Relaxed structures from a DFT study of Ni(CH2CHCH2)Cp adsorbed on Al/Ni-terminated NiAl(110) precovered with 0.6 Ni(Cp) per nm²

They can include metastable forms and reference structures, such as a clean host or a free molecule. Learned potentials proposed many of the starting structures, and made any amorphous part.

A slab (Al56C13H15Ni58), relaxed in rev-vdW-DF2 with the first 56 atoms held:
142
Lattice="14.112 0 0 -4.704 11.6418 0 0 0 25" pbc="T T F"
Ni 0 0 6
Ni 7.056 0 6
Al 4.704 0.832 6
Al 11.76 0.832 6
Ni 2.352 1.663 6
Ni 9.408 1.663 6
Al 0 2.495 6
Al 7.056 2.495 6
Ni 4.704 3.326 6
Ni 11.76 3.326 6
Al 2.352 4.158 6
Al 9.408 4.158 6
Ni 0 4.989 6
Ni 7.056 4.989 6
Al -2.352 5.821 6
Al 4.704 5.821 6
Ni 2.352 6.652 6
Ni 9.408 6.652 6
Al 0 7.484 6
Al 7.056 7.484 6
Ni -2.352 8.316 6
Ni 4.704 8.316 6
Al 2.352 9.147 6
Al 9.408 9.147 6
Ni 0 9.979 6
Ni 7.056 9.979 6
Al -2.352 10.81 6
Al 4.704 10.81 6
Ni 3.528 0 8.037
Ni 10.584 0 8.037
Al 1.176 0.832 8.037
Al 8.232 0.832 8.037
Ni 5.88 1.663 8.037
Ni 12.936 1.663 8.037
Al 3.528 2.495 8.037
Al 10.584 2.495 8.037
Ni 1.176 3.326 8.037
Ni 8.232 3.326 8.037
Al -1.176 4.158 8.037
Al 5.88 4.158 8.037
Ni 3.528 4.989 8.037
Ni 10.584 4.989 8.037
Al 1.176 5.821 8.037
Al 8.232 5.821 8.037
Ni -1.176 6.652 8.037
Ni 5.88 6.652 8.037
Al 3.528 7.484 8.037
Al 10.584 7.484 8.037
Ni 1.176 8.316 8.037
Ni 8.232 8.316 8.037
Al -1.176 9.147 8.037
Al 5.88 9.147 8.037
Ni -3.528 9.979 8.037
Ni 3.528 9.979 8.037
Al 1.176 10.81 8.037
Al 8.232 10.81 8.037
Ni 0.016 0.003 10.037
Al 11.782 0.85 10.038
Ni 2.36 1.658 10.046
Ni 4.71 3.322 10.048
Ni 11.772 3.346 10.033
Ni 0.002 4.989 10.041
Ni 7.056 4.989 10.045
Ni 2.342 6.634 10.035
Ni 9.402 6.658 10.044
Ni -2.357 8.322 10.044
Al 2.329 9.129 10.038
Ni -0.016 9.977 10.036
Ni 7.067 0 10.062
Al 4.709 0.83 10.075
Ni 9.402 1.655 10.059
Al 0.014 2.501 10.06
Al 7.061 2.489 10.07
Al 2.355 4.149 10.071
Al 9.41 4.161 10.073
Al -2.352 5.831 10.067
Al 4.701 5.818 10.074
Al -0.012 7.478 10.061
Al 7.048 7.49 10.07
Ni 4.708 8.325 10.06
Al 9.405 9.151 10.07
Ni 7.045 9.98 10.06
Al -2.352 10.811 10.072
Al 4.705 10.81 10.134
Ni 3.522 0 11.999
Ni 10.732 0.102 12.004
Ni 5.908 1.659 11.997
Ni 12.975 1.689 11.982
Ni 1.178 3.32 11.999
Ni 8.237 3.305 11.991
Ni 3.524 4.971 12.001
Ni 10.596 5.01 11.993
Ni -1.175 6.656 11.999
Ni 5.876 6.67 11.99
Ni 1.14 8.289 11.982
Ni 8.209 8.325 11.987
Ni 3.38 9.876 12.002
Ni -3.524 9.977 11.999
Al 1.186 0.832 12.207
Al 3.543 2.486 12.201
Al 10.608 2.529 12.17
Al -1.168 4.167 12.203
Al 5.888 4.161 12.198
Al 1.172 5.811 12.204
Al 8.229 5.817 12.199
Al 3.509 7.449 12.181
Al 10.575 7.492 12.188
Al -1.186 9.145 12.207
Al 1.139 10.805 12.182
Al 8.267 10.817 12.188
Al 8.267 0.786 12.273
Al 5.845 9.196 12.286
Ni 4.697 10.818 13.774
H 8.724 3.654 14.649
H 8.51 7.938 14.709
H 6.142 6.657 14.888
H 10.724 5.125 15.07
C 8.58 0.202 15.429
H 7.913 1.06 15.402
H 2.459 10.096 15.428
C 10.01 0.25 15.488
H 10.618 1.152 15.484
C 4.661 9.671 15.545
C 3.48 10.469 15.46
C 8.073 7.521 15.616
H 4.702 8.586 15.606
H 6.832 10.243 15.631
C 5.791 10.55 15.561
C 9.039 3.891 15.674
C 6.823 6.865 15.713
C 10.16 4.728 15.92
Ni 8.402 5.569 16.383
H 7.216 3.174 16.625
C 8.196 3.63 16.787
H 10.712 4.649 16.862
C 8.668 7.561 16.933
C 6.664 6.451 17.076
H 9.629 8.009 17.176
H 5.817 5.897 17.474
H 8.625 3.477 17.783
C 7.776 6.942 17.844
H 7.922 6.819 18.914

A slab (Al56C13H15Ni58), relaxed in rev-vdW-DF2 with the first 56 atoms held:
142
Lattice="14.112 0 0 -4.704 11.6418 0 0 0 25" pbc="T T F"
Ni 0 0 6
Ni 7.056 0 6
Al 4.704 0.832 6
Al 11.76 0.832 6
Ni 2.352 1.663 6
Ni 9.408 1.663 6
Al 0 2.495 6
Al 7.056 2.495 6
Ni 4.704 3.326 6
Ni 11.76 3.326 6
Al 2.352 4.158 6
Al 9.408 4.158 6
Ni 0 4.989 6
Ni 7.056 4.989 6
Al -2.352 5.821 6
Al 4.704 5.821 6
Ni 2.352 6.652 6
Ni 9.408 6.652 6
Al 0 7.484 6
Al 7.056 7.484 6
Ni -2.352 8.316 6
Ni 4.704 8.316 6
Al 2.352 9.147 6
Al 9.408 9.147 6
Ni 0 9.979 6
Ni 7.056 9.979 6
Al -2.352 10.81 6
Al 4.704 10.81 6
Ni 3.528 0 8.037
Ni 10.584 0 8.037
Al 1.176 0.832 8.037
Al 8.232 0.832 8.037
Ni 5.88 1.663 8.037
Ni 12.936 1.663 8.037
Al 3.528 2.495 8.037
Al 10.584 2.495 8.037
Ni 1.176 3.326 8.037
Ni 8.232 3.326 8.037
Al -1.176 4.158 8.037
Al 5.88 4.158 8.037
Ni 3.528 4.989 8.037
Ni 10.584 4.989 8.037
Al 1.176 5.821 8.037
Al 8.232 5.821 8.037
Ni -1.176 6.652 8.037
Ni 5.88 6.652 8.037
Al 3.528 7.484 8.037
Al 10.584 7.484 8.037
Ni 1.176 8.316 8.037
Ni 8.232 8.316 8.037
Al -1.176 9.147 8.037
Al 5.88 9.147 8.037
Ni -3.528 9.979 8.037
Ni 3.528 9.979 8.037
Al 1.176 10.81 8.037
Al 8.232 10.81 8.037
Ni 0.002 0.003 10.047
Ni 7.057 0 10.041
Ni 9.397 1.644 10.035
Ni 2.344 1.668 10.049
Ni 4.696 3.332 10.045
Al 9.384 4.138 10.037
Ni 7.039 4.987 10.036
Ni 2.368 6.654 10.038
Al 0.022 7.502 10.038
Ni 4.711 8.311 10.046
Ni 0.013 9.997 10.03
Ni 7.059 9.974 10.044
Al 4.704 0.842 10.065
Al 11.758 0.83 10.075
Al -0.007 2.5 10.072
Al 7.043 2.489 10.061
Ni 11.765 3.335 10.062
Al 2.347 4.16 10.075
Ni -0.011 4.989 10.063
Al -2.351 5.82 10.134
Al 4.703 5.821 10.072
Ni 9.418 6.652 10.06
Al 7.059 7.482 10.074
Ni -2.357 8.306 10.055
Al 9.411 9.141 10.066
Al 2.365 9.152 10.06
Al -2.349 10.814 10.072
Al 4.706 10.802 10.07
Ni 3.541 0.024 11.988
Ni 5.877 1.667 11.999
Ni 12.934 1.687 11.995
Ni 1.143 3.333 11.998
Ni 8.194 3.3 11.982
Ni 10.433 4.886 12
Ni 3.532 4.99 12
Ni 5.873 6.653 11.998
Ni -1.027 6.757 12.004
Ni 1.213 8.342 11.981
Ni 8.258 8.312 11.994
Ni -3.53 9.958 11.982
Ni 3.529 9.973 11.999
Ni 5.872 11.623 12
Al 1.174 0.825 12.22
Al 8.225 0.822 12.204
Al 3.514 2.506 12.194
Al 10.563 2.459 12.18
Al 5.869 4.156 12.206
Al 1.211 5.827 12.189
Al 8.193 5.816 12.181
Al 3.537 7.486 12.207
Al 5.894 9.139 12.201
Al -1.155 9.183 12.168
Al 1.183 10.819 12.2
Al 8.235 10.813 12.187
Al -1.217 4.212 12.289
Al 10.616 7.441 12.263
Ni 11.741 5.843 13.771
H -3.372 9.994 14.644
H 13.25 1.375 14.729
H 1.171 2.877 14.777
H -1.196 11.596 14.799
H 9.546 4.957 15.4
C 10.541 5.393 15.445
C 10.849 6.791 15.441
H 10.127 7.604 15.422
C 11.77 4.669 15.52
C -1.84 6.929 15.506
H -1.292 7.869 15.521
C -2.994 10.481 15.543
H 11.876 3.588 15.555
H -0.212 5.382 15.617
C -1.271 5.62 15.556
C -1.856 11.324 15.622
C 13.362 1.291 15.818
C 1.184 2.722 15.863
Ni 1.143 0.739 16.147
H 12.563 0.748 16.329
H 1.922 3.313 16.411
C 0.018 2.255 16.529
C -3.574 10.409 16.862
C 2.972 0.12 16.992
H 9.639 9.855 17.125
H 3.741 0.791 17.369
H -0.162 2.464 17.588
C -2.756 11.148 17.761
H -2.929 11.281 18.826

A slab (Al56C13H15Ni58), relaxed in rev-vdW-DF2 with the first 56 atoms held:
142
Lattice="14.112 0 0 -4.704 11.6418 0 0 0 25" pbc="T T F"
Ni 0 0 6
Ni 7.056 0 6
Al 4.704 0.832 6
Al 11.76 0.832 6
Ni 2.352 1.663 6
Ni 9.408 1.663 6
Al 0 2.495 6
Al 7.056 2.495 6
Ni 4.704 3.326 6
Ni 11.76 3.326 6
Al 2.352 4.158 6
Al 9.408 4.158 6
Ni 0 4.989 6
Ni 7.056 4.989 6
Al -2.352 5.821 6
Al 4.704 5.821 6
Ni 2.352 6.652 6
Ni 9.408 6.652 6
Al 0 7.484 6
Al 7.056 7.484 6
Ni -2.352 8.316 6
Ni 4.704 8.316 6
Al 2.352 9.147 6
Al 9.408 9.147 6
Ni 0 9.979 6
Ni 7.056 9.979 6
Al -2.352 10.81 6
Al 4.704 10.81 6
Ni 3.528 0 8.037
Ni 10.584 0 8.037
Al 1.176 0.832 8.037
Al 8.232 0.832 8.037
Ni 5.88 1.663 8.037
Ni 12.936 1.663 8.037
Al 3.528 2.495 8.037
Al 10.584 2.495 8.037
Ni 1.176 3.326 8.037
Ni 8.232 3.326 8.037
Al -1.176 4.158 8.037
Al 5.88 4.158 8.037
Ni 3.528 4.989 8.037
Ni 10.584 4.989 8.037
Al 1.176 5.821 8.037
Al 8.232 5.821 8.037
Ni -1.176 6.652 8.037
Ni 5.88 6.652 8.037
Al 3.528 7.484 8.037
Al 10.584 7.484 8.037
Ni 1.176 8.316 8.037
Ni 8.232 8.316 8.037
Al -1.176 9.147 8.037
Al 5.88 9.147 8.037
Ni -3.528 9.979 8.037
Ni 3.528 9.979 8.037
Al 1.176 10.81 8.037
Al 8.232 10.81 8.037
Ni 0.015 0.003 10.038
Al 11.781 0.849 10.04
Ni 2.359 1.658 10.046
Ni 4.709 3.321 10.047
Ni 11.772 3.345 10.033
Ni 0.001 4.989 10.042
Ni 7.056 4.989 10.044
Ni 2.341 6.633 10.034
Ni 9.402 6.658 10.044
Ni -2.358 8.321 10.045
Al 2.328 9.128 10.036
Ni -0.017 9.977 10.036
Ni 7.066 0 10.061
Al 4.708 0.83 10.075
Ni 9.402 1.655 10.06
Al 0.013 2.5 10.061
Al 7.061 2.489 10.07
Al 2.354 4.149 10.071
Al 9.411 4.161 10.073
Al -2.353 5.83 10.068
Al 4.7 5.818 10.072
Al -0.013 7.478 10.06
Al 7.048 7.49 10.07
Ni 4.708 8.325 10.059
Al 9.405 9.151 10.071
Ni 7.045 9.98 10.06
Al -2.353 10.81 10.072
Al 4.705 10.81 10.134
Ni 3.521 0 11.999
Ni 10.73 0.102 12.008
Ni 5.908 1.659 11.997
Ni 12.974 1.689 11.983
Ni 1.177 3.32 11.999
Ni 8.236 3.304 11.991
Ni 3.523 4.971 12
Ni 10.594 5.009 11.996
Ni -1.176 6.657 11.999
Ni 5.874 6.67 11.987
Ni 1.138 8.289 11.981
Ni 8.209 8.325 11.988
Ni 3.377 9.874 11.997
Ni -3.525 9.977 11.999
Al 1.185 0.832 12.207
Al 3.542 2.486 12.201
Al 10.608 2.529 12.173
Al -1.169 4.167 12.204
Al 5.886 4.16 12.195
Al 1.171 5.811 12.204
Al 8.228 5.817 12.197
Al 3.507 7.449 12.178
Al 10.573 7.491 12.192
Al -1.187 9.145 12.206
Al 1.138 10.805 12.181
Al 8.266 10.817 12.19
Al 8.266 0.785 12.272
Al 5.844 9.195 12.284
Ni 4.687 10.809 13.773
H 8.531 3.574 14.575
H 8.399 7.836 14.734
H 5.987 6.626 14.804
H 10.544 4.951 15.2
C 8.554 0.179 15.428
H 7.888 1.037 15.402
H 2.431 10.075 15.399
C 3.452 10.447 15.444
C 9.984 0.225 15.501
H 10.592 1.126 15.509
C 4.631 9.646 15.534
C 8.774 3.765 15.63
C 7.915 7.417 15.617
H 4.67 8.562 15.587
H 6.801 10.213 15.645
C 5.762 10.524 15.568
C 6.644 6.798 15.655
C 9.904 4.545 15.99
H 6.857 3.087 16.412
Ni 8.148 5.438 16.354
C 7.839 3.498 16.666
H 10.38 4.412 16.967
C 6.419 6.365 17.005
C 8.463 7.407 16.955
H 9.429 7.815 17.242
H 5.539 5.833 17.359
H 8.187 3.29 17.683
C 7.516 6.805 17.823
H 7.618 6.658 18.894

A slab (Al56C13H15Ni58), relaxed in rev-vdW-DF2 with the first 56 atoms held:
142
Lattice="14.112 0 0 -4.704 11.6418 0 0 0 25" pbc="T T F"
Ni 0 0 6
Ni 7.056 0 6
Al 4.704 0.832 6
Al 11.76 0.832 6
Ni 2.352 1.663 6
Ni 9.408 1.663 6
Al 0 2.495 6
Al 7.056 2.495 6
Ni 4.704 3.326 6
Ni 11.76 3.326 6
Al 2.352 4.158 6
Al 9.408 4.158 6
Ni 0 4.989 6
Ni 7.056 4.989 6
Al -2.352 5.821 6
Al 4.704 5.821 6
Ni 2.352 6.652 6
Ni 9.408 6.652 6
Al 0 7.484 6
Al 7.056 7.484 6
Ni -2.352 8.316 6
Ni 4.704 8.316 6
Al 2.352 9.147 6
Al 9.408 9.147 6
Ni 0 9.979 6
Ni 7.056 9.979 6
Al -2.352 10.81 6
Al 4.704 10.81 6
Ni 3.528 0 8.037
Ni 10.584 0 8.037
Al 1.176 0.832 8.037
Al 8.232 0.832 8.037
Ni 5.88 1.663 8.037
Ni 12.936 1.663 8.037
Al 3.528 2.495 8.037
Al 10.584 2.495 8.037
Ni 1.176 3.326 8.037
Ni 8.232 3.326 8.037
Al -1.176 4.158 8.037
Al 5.88 4.158 8.037
Ni 3.528 4.989 8.037
Ni 10.584 4.989 8.037
Al 1.176 5.821 8.037
Al 8.232 5.821 8.037
Ni -1.176 6.652 8.037
Ni 5.88 6.652 8.037
Al 3.528 7.484 8.037
Al 10.584 7.484 8.037
Ni 1.176 8.316 8.037
Ni 8.232 8.316 8.037
Al -1.176 9.147 8.037
Al 5.88 9.147 8.037
Ni -3.528 9.979 8.037
Ni 3.528 9.979 8.037
Al 1.176 10.81 8.037
Al 8.232 10.81 8.037
Ni 7.056 0 10.043
Ni 9.394 1.644 10.031
Ni 2.344 1.667 10.05
Ni 4.696 3.331 10.046
Al 9.386 4.139 10.04
Ni 7.04 4.987 10.037
Ni 2.369 6.654 10.037
Al 0.024 7.504 10.037
Ni 4.711 8.31 10.046
Ni 0.013 9.999 10.032
Ni 7.063 9.975 10.049
Ni 0 0.001 10.055
Al 4.703 0.841 10.068
Al 11.755 0.829 10.072
Al -0.006 2.503 10.069
Al 7.043 2.49 10.061
Ni 11.764 3.336 10.056
Al 2.349 4.161 10.071
Ni -0.01 4.993 10.058
Al -2.353 5.821 10.131
Al 4.704 5.821 10.072
Ni 9.418 6.651 10.06
Al 7.06 7.481 10.073
Ni -2.357 8.307 10.058
Al 9.414 9.14 10.069
Al 2.365 9.153 10.061
Al -2.348 10.812 10.073
Al 4.704 10.8 10.067
Ni 3.538 0.022 11.996
Ni 5.879 1.667 12
Ni 12.934 1.683 11.983
Ni 1.152 3.335 11.991
Ni 8.194 3.3 11.983
Ni 10.439 4.886 12.005
Ni 3.533 4.989 11.999
Ni 5.875 6.651 11.999
Ni -1.028 6.757 11.997
Ni 1.214 8.342 11.983
Ni 8.259 8.307 11.994
Ni -3.528 9.96 11.987
Ni 3.529 9.975 12
Ni 5.868 11.619 11.993
Al 1.175 0.829 12.213
Al 8.226 0.823 12.204
Al 3.516 2.505 12.197
Al 10.561 2.458 12.168
Al 5.87 4.156 12.206
Al 1.213 5.827 12.182
Al 8.197 5.814 12.186
Al 3.538 7.486 12.205
Al 5.893 9.135 12.195
Al -1.155 9.185 12.172
Al 1.182 10.819 12.203
Al 8.231 10.809 12.21
Al -1.211 4.21 12.266
Al 10.621 7.434 12.27
Ni -2.345 5.827 13.777
H 12.54 1.843 15.2
H 1.131 2.071 15.229
C 13.246 1.019 15.269
C 0.569 1.14 15.254
H 7.19 10.86 15.27
C 8.196 11.272 15.275
H -0.2 6.793 15.434
C 9.416 10.545 15.411
H -2.54 11.219 15.4
C -3.595 11.477 15.359
H -0.743 4.144 15.518
C 11.209 4.789 15.533
C -1.48 4.945 15.5
C 10.622 6.091 15.532
C -1.189 6.345 15.471
C -2.43 7.053 15.495
H -2.543 8.135 15.495
H 9.503 9.463 15.471
H 10.664 3.849 15.555
H 9.557 6.31 15.557
Ni 13.93 0.18 17.032
H -0.937 2.351 18.447
C 13.151 1.262 18.518
H 12.166 0.826 18.708
C 9.585 10.787 18.704
H -3.605 10.208 18.781
C 0.214 0.553 18.883
H 8.662 10.234 18.903
H 1.156 1.077 19.072

A slab (Al56C13H15Ni58), relaxed in rev-vdW-DF2 with the first 56 atoms held:
142
Lattice="14.112 0 0 -4.704 11.6418 0 0 0 25" pbc="T T F"
Ni 0 0 6
Ni 7.056 0 6
Al 4.704 0.832 6
Al 11.76 0.832 6
Ni 2.352 1.663 6
Ni 9.408 1.663 6
Al 0 2.495 6
Al 7.056 2.495 6
Ni 4.704 3.326 6
Ni 11.76 3.326 6
Al 2.352 4.158 6
Al 9.408 4.158 6
Ni 0 4.989 6
Ni 7.056 4.989 6
Al -2.352 5.821 6
Al 4.704 5.821 6
Ni 2.352 6.652 6
Ni 9.408 6.652 6
Al 0 7.484 6
Al 7.056 7.484 6
Ni -2.352 8.316 6
Ni 4.704 8.316 6
Al 2.352 9.147 6
Al 9.408 9.147 6
Ni 0 9.979 6
Ni 7.056 9.979 6
Al -2.352 10.81 6
Al 4.704 10.81 6
Ni 3.528 0 8.037
Ni 10.584 0 8.037
Al 1.176 0.832 8.037
Al 8.232 0.832 8.037
Ni 5.88 1.663 8.037
Ni 12.936 1.663 8.037
Al 3.528 2.495 8.037
Al 10.584 2.495 8.037
Ni 1.176 3.326 8.037
Ni 8.232 3.326 8.037
Al -1.176 4.158 8.037
Al 5.88 4.158 8.037
Ni 3.528 4.989 8.037
Ni 10.584 4.989 8.037
Al 1.176 5.821 8.037
Al 8.232 5.821 8.037
Ni -1.176 6.652 8.037
Ni 5.88 6.652 8.037
Al 3.528 7.484 8.037
Al 10.584 7.484 8.037
Ni 1.176 8.316 8.037
Ni 8.232 8.316 8.037
Al -1.176 9.147 8.037
Al 5.88 9.147 8.037
Ni -3.528 9.979 8.037
Ni 3.528 9.979 8.037
Al 1.176 10.81 8.037
Al 8.232 10.81 8.037
Ni 2.368 1.666 10.037
Al 0.022 2.513 10.038
Ni 4.712 3.321 10.046
Ni 0.012 5.008 10.033
Ni 7.062 4.985 10.047
Ni 2.354 6.653 10.041
Ni 9.41 6.654 10.047
Ni -2.36 8.32 10.048
Ni 4.694 8.297 10.035
Ni -0.005 9.985 10.043
Al 4.681 10.792 10.038
Ni 2.336 11.64 10.037
Ni 14.101 0.002 10.058
Al 4.704 0.832 10.072
Al 11.761 0.831 10.133
Ni 9.418 1.663 10.062
Al 7.06 2.493 10.075
Ni 11.755 3.317 10.059
Al 2.366 4.164 10.06
Al 9.414 4.153 10.071
Al -2.35 5.823 10.073
Al 4.707 5.813 10.071
Al 0 7.494 10.066
Al 7.053 7.481 10.073
Al 2.34 9.142 10.06
Al 9.401 9.153 10.07
Ni 7.059 9.988 10.059
Al -2.355 10.814 10.07
Ni 3.531 -0.001 11.999
Ni 5.873 1.662 11.999
Ni 13.084 1.765 12.003
Ni 8.259 3.321 11.996
Ni 1.214 3.353 11.982
Ni 3.531 4.983 11.999
Ni 10.591 4.97 11.992
Ni 5.877 6.634 12.001
Ni -1.164 6.669 11.991
Ni 1.177 8.319 11.998
Ni 8.229 8.334 11.989
Ni -3.551 9.989 11.985
Ni 3.491 9.952 11.983
Ni 5.733 11.539 12.001
Al 1.211 0.839 12.184
Al 8.195 0.826 12.182
Al 3.538 2.496 12.207
Al 5.895 4.149 12.2
Al -1.154 4.191 12.175
Al 1.186 5.83 12.2
Al 8.24 5.823 12.194
Al 3.524 7.474 12.204
Al 10.583 7.482 12.22
Al 5.862 9.112 12.181
Al -1.185 9.157 12.186
Al 1.165 10.808 12.207
Al 10.618 2.45 12.27
Al 8.196 10.859 12.283
Ni 11.754 0.841 13.774
H -1.168 6.836 14.65
H -3.274 9.906 14.73
H 10.902 5.337 14.766
H 8.668 8.286 14.779
C 10.844 1.796 15.425
H 10.104 2.592 15.385
H 4.88 11.574 15.425
C 10.569 0.392 15.46
C 12.265 1.967 15.486
H 12.793 2.918 15.477
H -0.185 0.458 15.633
C 12.863 0.672 15.564
C 9.311 8.528 15.625
C -3.664 9.376 15.599
H 7.244 10.264 15.617
C 7.11 11.34 15.55
C -1.228 6.899 15.745
C 10.943 5.481 15.854
Ni 11.002 7.453 16.149
H -0.405 7.431 16.226
H 10.226 4.894 16.434
C -1.969 5.929 16.472
C -3.114 9.41 16.934
C 9.164 8.04 16.975
H -2.226 9.962 17.232
H 8.392 7.352 17.313
H -1.749 5.708 17.521
C 10.167 8.635 17.788
H 10.314 8.466 18.851
